Relaxed crystal structures

TiWP2 (Imm2), relaxed in r2SCAN:
{"group": "Imm2", "cell": {"a": 3.216, "b": 3.282, "c": 11.147}, "sites": [["Ti", "2a", 0, 0, 0], ["W", "2b", 0, 0.5, 0.2449], ["P", "2a", 0, 0, 0.5802], ["P", "2b", 0, 0.5, 0.8323]]}

Nb3P2 (Pnma), relaxed in r2SCAN:
{"group": "Pnma", "cell": {"a": 9.777, "b": 3.435, "c": 9.482}, "sites": [["Nb", "4c", 0.0524, 0.25, 0.1235], ["Nb", "4c", 0.2087, 0.25, 0.7943], ["Nb", "4c", 0.3815, 0.25, 0.0716], ["P", "4c", 0.3006, 0.25, 0.4951], ["P", "4c", 0.4608, 0.25, 0.8223]]}

Nb3P2 (P4/m), relaxed in r2SCAN:
{"group": "P4/m", "cell": {"a": 9.665, "c": 3.407}, "sites": [["Nb", "1a", 0, 0, 0], ["Nb", "1d", 0.5, 0.5, 0.5], ["Nb", "2f", 0, 0.5, 0.5], ["Nb", "4k", 0.1486, 0.1803, 0.5], ["Nb", "4j", 0.6035, 0.7215, 0], ["P", "4j", 0.2857, 0.0279, 0], ["P", "4k", 0.7525, 0.5864, 0.5]]}

WP (I41md), relaxed in r2SCAN:
{"group": "I4_1md", "cell": {"a": 3.22, "c": 11.174}, "sites": [["W", "4a", 0, 0, 0], ["P", "4a", 0, 0, 0.4176]]}

TiP (I41md), relaxed in r2SCAN:
{"group": "I4_1md", "cell": {"a": 3.303, "c": 11.459}, "sites": [["Ti", "4a", 0, 0, 0], ["P", "4a", 0, 0, 0.415]]}

TiP (I41md), no spin, relaxed in r2SCAN:
{"group": "I4_1md", "cell": {"a": 3.288, "c": 11.503}, "sites": [["Ti", "4a", 0, 0, 0], ["P", "4a", 0, 0, 0.4128]]}

V5P2N (Pbam), relaxed in LDA:
{"group": "Pbam", "cell": {"a": 6.358, "b": 9.062, "c": 3.05}, "sites": [["V", "2a", 0, 0, 0], ["V", "4g", 0.1326, 0.3069, 0], ["V", "4h", 0.1866, 0.565, 0.5], ["P", "4h", 0.0832, 0.8216, 0.5], ["N", "2c", 0, 0.5, 0]]}
